Relaxed structures: Cmcm Pd3Te2(010) on Pm-3m HoMg(110)

2 cells of Pd3Te2(010) on 3 of HoMg(110), with [100] along [001]; the film is strained by +0.2% and −2.9% in the plane and +1.8% along its normal. The learned potential PET-MAD placed the film on the substrate, for up to three pairs of terminations. DFT then relaxed up to 6 Å on each side of the interface, with the rest of the substrate held and the rest of the film rigid, and the same atoms of each slab alone.

The interface (15 Ho, 15 Mg, 24 Pd and 16 Te atoms), relaxed in r2SCAN+rVV10:
70
Lattice="3.7637 0 0 0 15.9679 0 0 0 38.4" pbc="T T F"
Mg 1.88 2.651 7.261
Mg 1.88 7.974 7.261
Mg 1.88 13.297 7.261
Ho 3.763 5.312 7.416
Ho 3.763 10.634 7.416
Ho 3.763 15.957 7.416
Ho 3.759 2.66 9.943
Ho 3.759 7.982 9.943
Ho 3.759 13.305 9.943
Mg 1.882 0 10.029
Mg 1.882 5.323 10.029
Mg 1.882 10.645 10.029
Ho 0 0 12.672
Mg 1.882 2.661 12.672
Ho 0 5.323 12.672
Mg 1.882 7.984 12.672
Ho 0 10.645 12.672
Mg 1.882 13.307 12.672
Ho 0 8.016 15.237
Ho 0 2.694 15.252
Ho 0 13.326 15.255
Mg 1.882 0.028 15.45
Mg 1.882 5.352 15.541
Mg 1.882 10.674 15.513
Mg 1.882 2.776 17.808
Mg 1.882 8.072 17.825
Mg 1.882 13.392 17.819
Ho 0 0.096 18.278
Ho 0.001 10.723 18.342
Ho 0 5.432 18.383
Pd 1.883 1.5 20.134
Pd 1.885 6.689 20.107
Pd 1.882 9.505 20.078
Pd 1.883 14.714 20.137
Te 1.884 4.089 20.646
Te 1.88 12.116 20.614
Te 0.001 8.116 21.42
Te 0.002 0.131 21.475
Pd 3.762 10.716 22.245
Pd 0.001 2.676 22.323
Pd 0.003 5.531 22.258
Pd 0.001 13.565 22.311
Pd 0.002 0.167 24.091
Pd 0.001 8.153 24.069
Te 1.884 6.115 24.32
Te 1.882 10.185 24.315
Te 1.882 2.21 24.382
Te 1.884 14.084 24.368
Pd 0.001 4.165 24.838
Pd 0.001 12.13 24.835
Pd 3.762 1.633 26.469
Pd 0.005 6.684 26.47
Pd 3.762 9.617 26.469
Pd 0.005 14.668 26.47
Te 3.763 4.157 27.517
Te 3.763 12.141 27.517
Te 1.885 0.167 27.703
Te 1.885 8.15 27.703
Pd 1.881 2.656 28.782
Pd 1.879 5.662 28.776
Pd 1.881 10.64 28.782
Pd 1.879 13.646 28.776
Pd 1.89 0.167 30.321
Pd 1.89 8.151 30.321
Te 0.005 2.179 30.929
Te 0.008 6.14 30.918
Te 0.005 10.163 30.929
Te 0.008 14.124 30.918
Pd 1.889 4.16 31.071
Pd 1.889 12.144 31.071

The strained slab of Cmcm Pd3Te2(010) alone (24 Pd and 16 Te atoms), relaxed in r2SCAN+rVV10:
40
Lattice="3.7637 0 0 0 15.9679 0 0 0 24" pbc="T T F"
Pd 1.883 1.638 6.648
Pd 1.884 6.721 6.647
Pd 1.884 9.622 6.648
Pd 1.883 14.706 6.648
Te 1.88 4.18 7.203
Te 1.88 12.164 7.203
Te 0.001 0.188 7.61
Te 0.002 8.172 7.61
Pd 3.762 2.773 8.633
Pd 3.763 5.588 8.633
Pd 3.762 10.757 8.633
Pd 3.762 13.572 8.633
Pd 0.001 0.187 10.274
Pd 0.001 8.171 10.274
Te 1.882 2.2 10.664
Te 1.883 6.158 10.664
Te 1.882 10.184 10.663
Te 1.883 14.142 10.664
Pd 0 4.179 11.162
Pd 0.001 12.163 11.162
Pd 3.758 1.653 12.763
Pd 0.001 6.703 12.763
Pd 3.758 9.637 12.763
Pd 0.001 14.687 12.763
Te 3.759 4.176 13.81
Te 3.759 12.16 13.81
Te 1.881 0.186 13.997
Te 1.881 8.17 13.997
Pd 1.878 2.676 15.075
Pd 1.875 5.682 15.07
Pd 1.878 10.66 15.075
Pd 1.875 13.666 15.07
Pd 1.887 0.186 16.614
Pd 1.887 8.17 16.614
Te 0.002 2.198 17.222
Te 0.004 6.159 17.211
Te 0.002 10.182 17.222
Te 0.004 14.143 17.211
Pd 1.885 4.179 17.364
Pd 1.885 12.163 17.364

The interface (15 Ho, 15 Mg, 24 Pd and 16 Te atoms), relaxed in r2SCAN+rVV10:
70
Lattice="3.7637 0 0 0 15.9679 0 0 0 38.4" pbc="T T F"
Mg 1.88 2.651 6.574
Mg 1.88 7.974 6.574
Mg 1.88 13.297 6.574
Ho 3.763 5.312 6.73
Ho 3.763 10.634 6.73
Ho 3.763 15.957 6.73
Mg 1.882 0 9.342
Ho 3.759 2.66 9.257
Mg 1.882 5.323 9.342
Ho 3.759 7.982 9.257
Mg 1.882 10.645 9.342
Ho 3.759 13.305 9.257
Ho 0 0 11.985
Mg 1.882 2.661 11.985
Ho 0 5.323 11.985
Mg 1.882 7.984 11.985
Ho 0 10.645 11.985
Mg 1.882 13.307 11.985
Mg 1.882 5.215 14.454
Mg 1.883 15.926 14.495
Ho 0.001 2.617 14.635
Ho 0.001 13.275 14.698
Ho 0.002 7.862 14.817
Mg 1.883 10.67 14.967
Ho 0.002 0.052 17.014
Mg 1.887 6.02 17.071
Mg 1.884 2.864 17.241
Mg 1.884 13.423 17.367
Te 0.005 7.984 17.974
Ho 0.004 11.013 18.304
Pd 0.003 2.037 18.917
Pd 0.003 13.857 19.238
Te 1.885 15.879 19.373
Ho 0.007 4.606 19.466
Pd 1.889 6.651 19.744
Pd 1.887 9.418 19.659
Pd 1.884 12.104 20.132
Pd 1.889 4.437 21.578
Te 0.01 10.437 21.655
Te 0.007 2.354 21.758
Te 0.009 6.488 21.991
Te 0.008 14.208 21.996
Pd 1.89 0.263 22.244
Pd 1.891 8.459 22.289
Pd 1.89 10.863 23.848
Pd 1.891 2.853 23.895
Pd 1.891 13.669 23.871
Pd 1.891 5.796 24.044
Te 1.89 0.325 24.929
Te 1.89 8.309 24.929
Te 0.008 4.317 25.2
Te 0.008 12.301 25.2
Pd 0.008 1.788 26.186
Pd 0.009 6.846 26.186
Pd 0.008 9.772 26.186
Pd 0.009 14.83 26.186
Pd 0.002 4.319 27.787
Pd 0.002 12.303 27.787
Te 1.883 6.382 28.447
Te 1.883 14.366 28.447
Te 1.884 2.25 28.451
Te 1.884 10.234 28.451
Pd 0.001 0.324 28.685
Pd 0.001 8.308 28.685
Pd 0.003 2.945 30.245
Pd 0.002 5.699 30.246
Pd 0.003 10.929 30.245
Pd 0.002 13.683 30.246
Te 1.886 4.319 31.657
Te 1.886 12.303 31.657

The strained slab of Cmcm Pd3Te2(010) alone (24 Pd and 16 Te atoms), relaxed in r2SCAN+rVV10:
40
Lattice="3.7637 0 0 0 15.9679 0 0 0 26.88" pbc="T T F"
Te 0.027 0.015 6.856
Te 0.027 8.002 6.857
Pd 1.909 1.401 8.237
Pd 1.909 6.615 8.237
Pd 1.909 9.387 8.239
Pd 1.909 14.598 8.239
Pd 1.909 4.007 9.743
Pd 1.909 11.991 9.744
Te 0.027 2.074 10.084
Te 0.027 5.941 10.083
Te 0.027 10.058 10.085
Te 0.027 13.925 10.084
Pd 1.909 0.015 10.724
Pd 1.909 8 10.724
Pd 1.906 2.565 12.314
Pd 1.907 5.449 12.314
Pd 1.906 10.549 12.315
Pd 1.907 13.432 12.315
Te 1.906 0.014 13.306
Te 1.906 7.998 13.306
Te 0.024 4.007 13.577
Te 0.024 11.991 13.577
Pd 0.023 1.478 14.563
Pd 0.025 6.536 14.563
Pd 0.023 9.462 14.563
Pd 0.025 14.52 14.563
Pd 0.018 4.009 16.164
Pd 0.018 11.993 16.164
Te 1.9 1.94 16.828
Te 1.899 6.072 16.825
Te 1.9 9.924 16.828
Te 1.899 14.056 16.825
Pd 0.016 0.014 17.062
Pd 0.016 7.998 17.062
Pd 0.018 2.635 18.622
Pd 0.018 5.389 18.623
Pd 0.018 10.619 18.622
Pd 0.018 13.373 18.623
Te 1.902 4.009 20.035
Te 1.902 11.993 20.035

The interface (15 Ho, 15 Mg, 24 Pd and 16 Te atoms), relaxed in r2SCAN+rVV10:
70
Lattice="3.7637 0 0 0 15.9679 0 0 0 38.4" pbc="T T F"
Mg 1.88 2.651 7.29
Mg 1.88 7.974 7.29
Mg 1.88 13.297 7.29
Ho 3.763 5.312 7.446
Ho 3.763 10.634 7.446
Ho 3.763 15.957 7.446
Ho 3.759 2.66 9.973
Ho 3.759 7.982 9.973
Ho 3.759 13.305 9.973
Mg 1.882 0 10.058
Mg 1.882 5.323 10.058
Mg 1.882 10.645 10.058
Ho 0 0 12.701
Mg 1.882 2.661 12.701
Ho 0 5.323 12.701
Mg 1.882 7.984 12.701
Ho 0 10.645 12.701
Mg 1.882 13.307 12.701
Mg 1.883 0.023 15.299
Ho 0.001 2.663 15.325
Ho 0.001 7.993 15.326
Mg 1.883 10.635 15.299
Ho 0.001 13.314 15.413
Mg 1.883 5.328 15.589
Mg 1.884 2.552 17.935
Mg 1.883 8.116 17.935
Ho 0.002 10.8 17.895
Ho 0.002 15.835 17.896
Mg 1.884 13.318 18.226
Ho 0.002 5.334 18.38
Pd 0.004 1.596 20.054
Pd 0.004 9.074 20.056
Te 1.885 11.198 20.337
Te 1.885 15.439 20.337
Pd 0.003 13.317 20.407
Te 1.886 3.567 20.546
Te 1.886 7.104 20.546
Pd 0.004 5.336 21.28
Pd 0.007 10.739 22.513
Pd 0.008 15.905 22.517
Pd 0.009 2.814 22.747
Pd 0.009 7.861 22.749
Te 0.004 13.321 23.479
Te 1.891 1.296 23.87
Te 0.008 5.337 23.893
Te 1.89 9.382 23.869
Pd 1.886 11.91 24.864
Pd 1.886 14.735 24.862
Pd 1.89 3.826 24.986
Pd 1.89 6.851 24.984
Pd 1.891 1.348 26.538
Pd 1.891 9.332 26.538
Te 0.009 3.324 27.024
Te 0.009 7.352 27.022
Te 0.009 11.308 27.024
Te 0.009 15.336 27.022
Pd 1.891 5.34 27.433
Pd 1.891 13.324 27.433
Pd 1.886 2.756 29.059
Pd 1.888 7.923 29.056
Pd 1.886 10.74 29.059
Pd 1.888 15.907 29.056
Te 1.892 5.339 30.092
Te 1.892 13.323 30.092
Te 0.003 1.348 30.531
Te 0.003 9.332 30.531
Pd 0.011 3.896 31.046
Pd 0.012 6.783 31.043
Pd 0.011 11.88 31.046
Pd 0.012 14.767 31.043

The strained slab of Cmcm Pd3Te2(010) alone (24 Pd and 16 Te atoms), relaxed in r2SCAN+rVV10:
40
Lattice="3.7637 0 0 0 15.9679 0 0 0 24" pbc="T T F"
Pd 0.017 1.352 6.618
Pd 0.017 9.336 6.618
Te 1.899 3.34 6.83
Te 1.899 7.347 6.828
Te 1.899 11.323 6.83
Te 1.899 15.331 6.828
Pd 0.017 5.343 7.383
Pd 0.017 13.327 7.383
Pd 0.016 2.865 8.935
Pd 0.016 7.82 8.934
Pd 0.016 10.849 8.935
Pd 0.016 15.804 8.934
Te 0.013 5.343 10.025
Te 0.013 13.326 10.025
Te 1.898 1.35 10.174
Te 1.898 9.334 10.174
Pd 1.895 3.883 11.262
Pd 1.894 6.801 11.261
Pd 1.895 11.867 11.262
Pd 1.894 14.785 11.261
Pd 1.897 1.351 12.85
Pd 1.897 9.335 12.85
Te 0.015 3.328 13.337
Te 0.015 7.356 13.335
Te 0.015 11.312 13.337
Te 0.015 15.34 13.335
Pd 1.897 5.343 13.745
Pd 1.897 13.327 13.745
Pd 1.892 2.76 15.372
Pd 1.893 7.926 15.369
Pd 1.892 10.743 15.372
Pd 1.893 15.91 15.369
Te 1.898 5.343 16.404
Te 1.898 13.327 16.404
Te 0.009 1.351 16.843
Te 0.009 9.335 16.843
Pd 0.017 3.9 17.358
Pd 0.017 6.786 17.356
Pd 0.017 11.883 17.358
Pd 0.017 14.77 17.356
